Relaxed structures from a DFT study of H2O adsorbed on Si(111), with one H on each top Si atom

They can include metastable forms and reference structures, such as a clean host or a free molecule. Learned potentials proposed many of the starting structures, and made any amorphous part.

A slab (H20OSi54), relaxed in r2SCAN+rVV10 with the first 27 atoms held:
75
Lattice="11.531 0 0 -5.7655 9.9862 0 0 0 27" pbc="T T F"
H 1.922 1.11 5
H 5.766 1.11 5
H 9.609 1.11 5
H 0 4.438 5
H 3.844 4.438 5
H 7.687 4.438 5
H -1.922 7.767 5
H 1.922 7.767 5
H 5.766 7.767 5
Si 1.922 1.11 6.496
Si 5.766 1.11 6.496
Si 9.609 1.11 6.496
Si 0 4.438 6.496
Si 3.844 4.438 6.496
Si 7.687 4.438 6.496
Si -1.922 7.767 6.496
Si 1.922 7.767 6.496
Si 5.766 7.767 6.496
Si 0 0 7.28
Si 3.844 0 7.28
Si 7.687 0 7.28
Si -1.922 3.329 7.28
Si 1.922 3.329 7.28
Si 5.766 3.329 7.28
Si -3.844 6.657 7.28
Si 0 6.657 7.28
Si 3.844 6.657 7.28
Si 3.845 0 9.623
Si 7.689 0 9.629
Si 11.529 0 9.629
Si -1.921 3.329 9.629
Si 1.921 3.332 9.63
Si 5.767 3.33 9.63
Si 0.003 6.655 9.63
Si 3.843 6.656 9.633
Si 7.687 6.655 9.629
Si 0.001 2.219 10.416
Si 3.844 2.218 10.407
Si 7.689 2.219 10.416
Si -1.921 5.547 10.416
Si 1.924 5.548 10.43
Si 5.765 5.548 10.424
Si -3.841 8.877 10.404
Si 0 8.876 10.406
Si 3.844 8.874 10.422
Si 0.002 2.22 12.767
Si 3.845 2.219 12.753
Si 7.687 2.218 12.768
Si -1.919 5.547 12.767
Si 1.926 5.548 12.787
Si 5.763 5.544 12.78
Si -3.837 8.88 12.75
Si 0 8.878 12.752
Si 3.841 8.875 12.778
Si 1.927 1.109 13.52
Si 5.763 1.107 13.521
Si 9.612 1.111 13.53
Si 0 4.437 13.537
Si 3.845 4.425 13.542
Si 7.692 4.438 13.53
Si -1.919 7.769 13.52
Si 1.912 7.772 13.537
Si 5.778 7.772 13.519
H 1.932 1.102 15.016
H 5.758 1.103 15.017
H 9.612 1.111 15.027
H -0.01 4.431 15.032
H 3.849 4.368 15.032
H 7.696 4.435 15.027
H -1.921 7.777 15.016
H 1.858 7.809 15.028
H 5.835 7.806 15.014
H 3.851 7.605 16.438
O 3.756 6.653 16.529
H 4.648 6.348 16.718

A slab (H20OSi54), relaxed in r2SCAN+rVV10 with the first 27 atoms held:
75
Lattice="11.531 0 0 -5.7655 9.9862 0 0 0 27" pbc="T T F"
H 1.922 1.11 5
H 5.766 1.11 5
H 9.609 1.11 5
H 0 4.438 5
H 3.844 4.438 5
H 7.687 4.438 5
H -1.922 7.767 5
H 1.922 7.767 5
H 5.766 7.767 5
Si 1.922 1.11 6.496
Si 5.766 1.11 6.496
Si 9.609 1.11 6.496
Si 0 4.438 6.496
Si 3.844 4.438 6.496
Si 7.687 4.438 6.496
Si -1.922 7.767 6.496
Si 1.922 7.767 6.496
Si 5.766 7.767 6.496
Si 0 0 7.28
Si 3.844 0 7.28
Si 7.687 0 7.28
Si -1.922 3.329 7.28
Si 1.922 3.329 7.28
Si 5.766 3.329 7.28
Si -3.844 6.657 7.28
Si 0 6.657 7.28
Si 3.844 6.657 7.28
Si 11.529 -0.001 9.63
Si -1.922 3.329 9.629
Si 1.921 3.33 9.629
Si 5.767 3.33 9.629
Si -3.843 6.656 9.629
Si 0.001 6.657 9.629
Si 3.844 6.659 9.631
Si -1.921 9.985 9.624
Si 1.924 9.985 9.63
Si 0 2.218 10.416
Si 3.845 2.217 10.407
Si 7.689 2.218 10.416
Si -1.921 5.547 10.417
Si 1.923 5.548 10.421
Si 5.766 5.548 10.42
Si -3.842 8.877 10.408
Si 0 8.877 10.411
Si 3.844 8.875 10.427
Si 0 2.218 12.767
Si 3.845 2.21 12.755
Si 7.689 2.217 12.768
Si -1.92 5.548 12.769
Si 1.918 5.554 12.775
Si 5.77 5.552 12.774
Si -3.841 8.876 12.755
Si 0.002 8.874 12.759
Si 3.842 8.873 12.783
Si 1.923 1.106 13.523
Si 5.767 1.106 13.525
Si 9.611 1.109 13.535
Si 0.001 4.435 13.532
Si 3.844 4.429 13.508
Si 7.69 4.435 13.53
Si -1.92 7.769 13.524
Si 1.915 7.771 13.545
Si 5.774 7.773 13.533
H 1.93 1.105 15.019
H 5.76 1.107 15.02
H 9.612 1.118 15.03
H 0 4.434 15.028
H 3.847 4.375 15.008
H 7.69 4.436 15.027
H -1.922 7.774 15.02
H 1.883 7.78 15.036
H 5.815 7.785 15.026
H 3.724 5.858 16.242
O 3.742 6.716 16.68
H 4.61 6.753 17.09

A slab (H20OSi54), relaxed in r2SCAN+rVV10 with the first 27 atoms held:
75
Lattice="11.531 0 0 -5.7655 9.9862 0 0 0 27" pbc="T T F"
H 1.922 1.11 5
H 5.766 1.11 5
H 9.609 1.11 5
H 0 4.438 5
H 3.844 4.438 5
H 7.687 4.438 5
H -1.922 7.767 5
H 1.922 7.767 5
H 5.766 7.767 5
Si 1.922 1.11 6.496
Si 5.766 1.11 6.496
Si 9.609 1.11 6.496
Si 0 4.438 6.496
Si 3.844 4.438 6.496
Si 7.687 4.438 6.496
Si -1.922 7.767 6.496
Si 1.922 7.767 6.496
Si 5.766 7.767 6.496
Si 0 0 7.28
Si 3.844 0 7.28
Si 7.687 0 7.28
Si -1.922 3.329 7.28
Si 1.922 3.329 7.28
Si 5.766 3.329 7.28
Si -3.844 6.657 7.28
Si 0 6.657 7.28
Si 3.844 6.657 7.28
Si 3.842 0 9.624
Si 7.69 0 9.629
Si 11.53 0 9.63
Si -1.922 3.329 9.629
Si 1.921 3.329 9.629
Si 5.766 3.331 9.63
Si 0 6.656 9.629
Si 3.845 6.657 9.631
Si 7.686 6.656 9.63
Si 0 2.219 10.417
Si 3.845 2.218 10.407
Si 7.688 2.219 10.416
Si -1.922 5.547 10.417
Si 1.924 5.548 10.419
Si 5.765 5.548 10.426
Si -3.842 8.877 10.411
Si -0.001 8.877 10.406
Si 3.845 8.875 10.423
Si 0.001 2.217 12.769
Si 3.843 2.215 12.755
Si 7.689 2.22 12.767
Si -1.923 5.548 12.768
Si 1.922 5.544 12.774
Si 5.767 5.553 12.782
Si -3.845 8.876 12.758
Si -0.007 8.88 12.753
Si 3.853 8.876 12.778
Si 1.925 1.107 13.524
Si 5.765 1.11 13.523
Si 9.609 1.111 13.534
Si -0.002 4.436 13.531
Si 3.847 4.429 13.525
Si 7.689 4.437 13.535
Si -1.923 7.769 13.525
Si 1.915 7.773 13.51
Si 5.776 7.771 13.549
H 1.932 1.107 15.02
H 5.76 1.105 15.018
H 9.609 1.115 15.029
H -0.001 4.437 15.027
H 3.837 4.38 15.02
H 7.695 4.432 15.03
H -1.918 7.775 15.02
H 1.858 7.799 15.009
H 5.802 7.791 15.038
H 3.09 7.054 16.312
O 3.905 6.738 16.715
H 3.741 5.806 16.881

A slab (H20OSi54), relaxed in r2SCAN+rVV10 with the first 27 atoms held:
75
Lattice="11.531 0 0 -5.7655 9.9862 0 0 0 27" pbc="T T F"
H 1.922 1.11 5
H 5.766 1.11 5
H 9.609 1.11 5
H 0 4.438 5
H 3.844 4.438 5
H 7.687 4.438 5
H -1.922 7.767 5
H 1.922 7.767 5
H 5.766 7.767 5
Si 1.922 1.11 6.496
Si 5.766 1.11 6.496
Si 9.609 1.11 6.496
Si 0 4.438 6.496
Si 3.844 4.438 6.496
Si 7.687 4.438 6.496
Si -1.922 7.767 6.496
Si 1.922 7.767 6.496
Si 5.766 7.767 6.496
Si 0 0 7.28
Si 3.844 0 7.28
Si 7.687 0 7.28
Si -1.922 3.329 7.28
Si 1.922 3.329 7.28
Si 5.766 3.329 7.28
Si -3.844 6.657 7.28
Si 0 6.657 7.28
Si 3.844 6.657 7.28
Si 0 0 9.628
Si 3.845 0 9.628
Si -1.921 3.328 9.628
Si 1.922 3.329 9.629
Si 5.765 3.331 9.63
Si 0.002 6.658 9.628
Si 3.846 6.656 9.631
Si 7.685 6.656 9.63
Si 1.922 9.985 9.628
Si 0.001 2.219 10.415
Si 3.845 2.218 10.414
Si 7.688 2.218 10.412
Si -1.92 5.548 10.411
Si 1.923 5.547 10.416
Si 5.766 5.547 10.43
Si -3.842 8.876 10.411
Si 0.001 8.876 10.417
Si 3.844 8.875 10.415
Si 0.002 2.218 12.767
Si 3.844 2.221 12.763
Si 7.688 2.212 12.763
Si -1.915 5.55 12.761
Si 1.925 5.546 12.767
Si 5.758 5.548 12.788
Si -3.844 8.877 12.76
Si 0.003 8.876 12.769
Si 3.844 8.875 12.766
Si 1.925 1.108 13.526
Si 5.763 1.11 13.529
Si 9.612 1.108 13.528
Si 0.003 4.437 13.528
Si 3.837 4.431 13.545
Si 7.695 4.434 13.511
Si -1.922 7.768 13.525
Si 1.924 7.764 13.532
Si 5.768 7.774 13.533
H 1.926 1.105 15.022
H 5.767 1.114 15.025
H 9.608 1.109 15.023
H -0.002 4.439 15.023
H 3.821 4.417 15.036
H 7.738 4.41 15.011
H -1.928 7.763 15.021
H 1.925 7.766 15.027
H 5.774 7.802 15.027
H 6.424 5.103 16.289
O 5.675 5.446 16.789
H 6.021 6.229 17.224
